Relaxed surfaces of ZnInAsSe (R3m)

Miller indices refer to the conventional cell with roughly a = 4.2 Å, c = 20.6 Å. A slab's termination, or an adsorbate's site, needn't be the most stable one. Unless it was free, the lattice is the bulk crystal's, which may come from another functional.

A (0001) slab (4 As, 4 In, 4 Se and 4 Zn atoms), relaxed in r2SCAN+rVV10 with the first 6 atoms held:
16
Lattice="4.1739 0 0 0 7.2294 0 0 0 27.8661" pbc="T T F"
Se 2.087 1.205 13.147
Se 0 4.82 13.147
Zn 0 2.41 13.933
Zn 2.087 6.025 13.933
As 0 2.41 16.353
As 2.087 6.025 16.353
Zn 0 2.363 8.532
As 0 0.012 9.316
As 2.087 3.497 9.31
In 0 4.871 10.487
In 2.087 1.07 10.551
In 0 7.222 17.315
In 2.087 3.619 17.379
Se 0 0 19.916
Se 2.087 3.655 19.924
Zn 2.087 1.312 19.963

A (11-20) slab (10 As, 10 In, 10 Se and 10 Zn atoms), relaxed in r2SCAN+rVV10 with the first 8 atoms held:
40
Lattice="7.1796 0 0 -2.4265 6.81 0 0 0 33.1226" pbc="T T F"
Zn 0 0 15.518
As 2.279 0.812 15.518
In 2.32 3.385 15.518
Se 4.821 4.276 15.518
Se 6.034 0.871 17.605
Zn -1.213 3.405 17.605
As 1.066 4.217 17.605
In 1.107 6.79 17.605
As 2.397 0.627 6.74
Se 4.804 4.259 7.297
In 2.521 3.038 7.582
Zn -2.068 6.654 7.775
In 3.503 0.002 9.043
Zn 5.898 3.41 9.323
As 1.001 4.229 9.254
Se 6.002 0.885 9.386
As 2.301 0.793 11.244
Zn 0.008 0 11.433
In 2.287 3.381 11.356
Se 4.79 4.279 11.422
As 1.046 4.225 13.442
In 1.084 6.806 13.389
Se 6.023 0.875 13.469
Zn 5.953 3.401 13.456
As 2.26 0.82 19.681
In 2.298 3.401 19.734
Se 4.81 4.28 19.653
Zn 4.74 6.806 19.667
Se 6.003 0.874 21.7
Zn -1.205 3.405 21.69
In 1.074 6.786 21.767
As 1.087 4.198 21.879
Se 4.789 4.29 23.736
Zn 7.111 0.005 23.8
As 2.214 0.824 23.868
In 2.29 3.407 24.08
Zn -0.855 3.249 25.348
In 1.307 6.443 25.541
Se 6.018 0.854 25.826
As 1.183 4.032 26.383
